Relaxed point defects in Pb4Zr3TiO12 (I4mm)

Each is one defect in a periodic cell, named by the atoms that it adds and removes. Nearby atoms may have rearranged, and its site needn't be the most stable one. Unless it was free, the lattice is the bulk crystal's, which may come from another functional.

One interstitial Tl atom (O48Pb16Ti4TlZr12, charge +3), loosely relaxed in r2SCAN:
81
Lattice="-8.1478 8.1478 0 8.1478 8.1478 0 0 8.1478 -8.5596" pbc="T T T"
Pb 1.983 14.202 -8.516
Pb -1.894 14.31 -8.538
Pb 6.08 14.265 -8.509
Pb -6.207 14.356 -8.508
Pb -6.128 18.095 -8.481
Pb -2.123 18.414 -8.502
Pb 6.063 18.036 -8.444
Pb 2.059 18.331 -8.345
O -0.045 16.328 -8.154
O -4.125 16.43 -8.161
O -0.001 8.16 -8.123
O 4.122 12.037 -8.104
O -0.033 12.328 -8.124
O 4.155 16.429 -8.111
O -0.114 20.432 -8.075
O -4.055 12.029 -7.959
Ti 3.994 12.118 -6.345
Zr 0 8.193 -6.162
Ti -4.048 12.155 -6.159
Zr -4.08 16.29 -6.158
Zr -0.04 16.362 -6.159
Zr 0.003 12.233 -6.137
O 3.932 14.142 -6.14
Zr 4.044 16.274 -6.139
Zr -0.098 20.406 -6.107
O 2.108 12.021 -6.004
O 2.034 8.356 -5.903
O -6.063 12.155 -5.861
O -4.124 14.177 -5.943
O -2.053 8.271 -5.795
O 4.17 10.234 -5.843
O 5.957 12.241 -5.794
O -2.106 12.264 -5.808
O 0.1 14.295 -5.817
O -2.048 16.221 -5.8
O 2.007 16.51 -5.846
O 0.074 6.168 -5.706
O -0.071 10.22 -5.695
O -4.052 10.256 -5.724
O -0.081 18.383 -5.698
Pb -2.053 10.164 -4.267
Pb -6.101 10.251 -4.311
Pb 2.067 10.265 -4.287
Pb -5.795 14.067 -4.294
Pb -2.165 14.217 -4.296
Pb 5.929 10.353 -4.241
Tl 4.743 13.971 -4.096
Pb 1.562 14.358 -3.994
O 4.032 8.039 -3.864
O -4.138 12.39 -3.856
O -4.142 7.959 -3.849
O 0.13 12.363 -3.816
O 0.018 4.212 -3.748
O 3.918 12.059 -3.665
O 0.038 16.159 -3.701
Pb -0.868 6.297 -3.604
O 0.075 8.218 -3.585
Zr 4.037 8.116 -1.878
Zr -4.095 12.214 -1.876
Ti -0.038 16.275 -1.885
Zr -4.056 8.142 -1.806
Zr 0.001 12.243 -1.803
Zr 0.002 3.901 -1.699
O -3.945 10.181 -1.653
O -0.089 1.899 -1.599
O 0.071 6.189 -1.569
O -1.961 8.011 -1.594
O 6.185 8 -1.552
Ti 0.071 8.341 -1.633
Zr 4.065 12.153 -1.588
O 0.176 14.321 -1.576
O 2.039 4.059 -1.457
O -2.032 4.272 -1.541
O -4.217 6.087 -1.465
O -6.186 8.206 -1.539
O 1.982 8.3 -1.455
O 4.274 10.126 -1.533
O -0.132 10.168 -1.524
O -2.046 12.35 -1.516
O 3.989 6.109 -1.383
O 2.009 12.063 -1.328

One interstitial Tl atom (O48Pb16Ti4TlZr12, charge +1), loosely relaxed in r2SCAN:
81
Lattice="-8.1478 8.1478 0 8.1478 8.1478 0 0 8.1478 -8.5596" pbc="T T T"
Pb 1.993 14.245 -8.503
Pb -1.824 14.333 -8.542
Pb -6.255 14.398 -8.54
Pb 1.942 18.398 -8.399
Pb 5.935 14.401 -8.327
Pb 5.978 18.173 -8.291
O -4.087 16.442 -8.169
O -4.026 20.093 -8.237
O -0.023 8.101 -8.145
O 0.047 12.471 -8.113
O -0.025 16.274 -8.14
O 4.425 16.353 -8.068
O -0.03 20.41 -8.105
O -4.002 12.198 -7.927
O 4.053 14.129 -6.654
Ti 4.081 12.138 -6.506
Zr 0.049 8.211 -6.176
Zr -4.049 16.331 -6.184
Zr -0.001 16.365 -6.174
Ti -4.042 12.195 -6.13
Zr 0.075 12.247 -6.133
Zr 4.102 16.203 -6.088
Zr -0.077 20.389 -6.123
O 2.202 12.111 -5.968
O 2.068 8.172 -5.887
O -0.118 10.226 -5.876
O 4.153 10.247 -5.907
O -3.944 10.255 -5.92
O -6.011 12.226 -5.867
O 5.979 12.214 -5.918
O 0.068 18.374 -5.855
O -2.054 12.332 -5.818
O -4.066 14.224 -5.837
O -2.02 16.225 -5.822
O 2.071 16.388 -5.842
O 0.107 6.149 -5.737
O -1.995 8.106 -5.716
O 0.035 14.308 -5.74
Pb -6.009 10.183 -4.298
Pb -2.094 10.163 -4.282
Pb -5.904 14.126 -4.335
Pb -2.166 14.213 -4.349
Pb 2.21 10.348 -4.243
Pb 5.904 10.313 -4.219
Tl 4.179 13.814 -4.171
O -4.082 8.403 -3.855
O -4.094 12.27 -3.91
O -0.028 4.15 -3.802
Pb -1.191 6.299 -3.781
O 4.085 8.301 -3.825
O 0.175 12.296 -3.813
Pb 1.349 14.453 -3.787
O 0.041 16.328 -3.658
O 0.079 8.231 -3.634
O 4.053 11.608 -3.472
Zr -4.036 8.169 -1.863
Zr -4.065 12.236 -1.923
Zr 0.04 3.996 -1.778
Zr 4.086 8.172 -1.848
Ti 0.132 8.261 -1.796
Zr -0.016 12.24 -1.787
Ti -0.082 16.392 -1.806
O 0.101 14.343 -1.668
O -0.047 6.247 -1.618
O 6.203 8.24 -1.592
O -1.952 8.253 -1.604
O -4.243 10.203 -1.637
O -2.031 12.048 -1.622
O 0.118 1.985 -1.55
O -1.995 4.155 -1.482
O 2.057 4.268 -1.546
O -4.089 6.123 -1.512
O -6.167 8.117 -1.524
O 2.027 8.163 -1.473
O 0.1 10.144 -1.478
Zr 4.102 12.178 -1.511
O 4.173 6.137 -1.441
O 2.035 12.198 -1.36
O 4.081 10.134 -1.2
Pb -6.024 10.021 -0.003
Pb -2 10.144 -0.018

One interstitial Tl atom (O48Pb16Ti4TlZr12, charge +2, atomic moments summing to 0.9 μB), loosely relaxed in r2SCAN:
81
Lattice="-8.1478 8.1478 0 8.1478 8.1478 0 0 8.1478 -8.5596" pbc="T T T"
Pb 1.972 14.203 -8.498
Pb -6.227 14.346 -8.491
Pb -1.858 14.342 -8.529
Pb 6.077 14.253 -8.481
Pb -6.107 18.137 -8.493
Pb -2.12 18.324 -8.522
Pb 6.062 18.051 -8.374
Pb 2.051 18.276 -8.345
O 4.108 12.027 -8.153
O -4.133 16.441 -8.155
O 0.006 8.126 -8.122
O -0.004 12.367 -8.123
O -0.012 16.299 -8.145
O 4.165 16.433 -8.101
O -0.104 20.491 -8.081
O -4.035 12.071 -7.947
Ti 4.019 12.12 -6.405
O 3.935 14.142 -6.3
Zr 0.02 8.193 -6.155
Zr -4.077 16.301 -6.157
Zr -0.034 16.354 -6.161
Ti -4.043 12.16 -6.146
Zr 0.021 12.229 -6.136
Zr 4.059 16.239 -6.13
Zr -0.102 20.393 -6.101
O 2.14 12.024 -5.981
O 2.042 8.317 -5.876
O 4.2 10.236 -5.904
O -6.045 12.171 -5.852
O -4.135 14.192 -5.891
O 2.026 16.493 -5.85
O -2.037 8.203 -5.771
O -0.11 10.221 -5.765
O -4.003 10.264 -5.782
O 5.954 12.247 -5.829
O -2.09 12.319 -5.816
O 0.111 14.289 -5.773
O -2.041 16.167 -5.842
O -0.051 18.371 -5.785
O 0.114 6.158 -5.718
Pb -2.086 10.111 -4.263
Pb -6.071 10.215 -4.309
Pb -5.864 14.055 -4.302
Pb -2.177 14.199 -4.317
Pb 2.101 10.288 -4.243
Pb 5.873 10.357 -4.201
Tl 4.46 13.912 -4.087
O 4.076 8.174 -3.852
O -4.124 12.349 -3.875
Pb 1.457 14.368 -3.892
O 0.002 4.154 -3.775
O -4.136 8.194 -3.845
O 0.155 12.335 -3.801
Pb -1.028 6.289 -3.663
O 0.036 16.213 -3.681
O 0.054 8.251 -3.596
O 3.942 11.797 -3.585
Zr 4.072 8.136 -1.867
Zr -4.083 12.218 -1.891
Zr -4.067 8.145 -1.821
Zr 0.003 12.215 -1.773
Ti -0.042 16.313 -1.849
Zr 0.006 3.94 -1.739
Ti 0.098 8.3 -1.714
O -0.103 1.927 -1.552
O 0.088 6.213 -1.579
O -1.97 8.037 -1.572
O -3.955 10.188 -1.625
O 0.209 14.323 -1.623
O 2.043 4.056 -1.493
O -2.025 4.315 -1.549
O 6.2 8.003 -1.524
O -6.192 8.244 -1.539
O 2.004 8.329 -1.482
O -0.125 10.151 -1.484
Zr 4.077 12.152 -1.534
O -2.04 12.352 -1.523
O -4.261 6.099 -1.44
O 3.998 6.118 -1.413
O 4.316 10.127 -1.433
O 2.016 12.04 -1.328
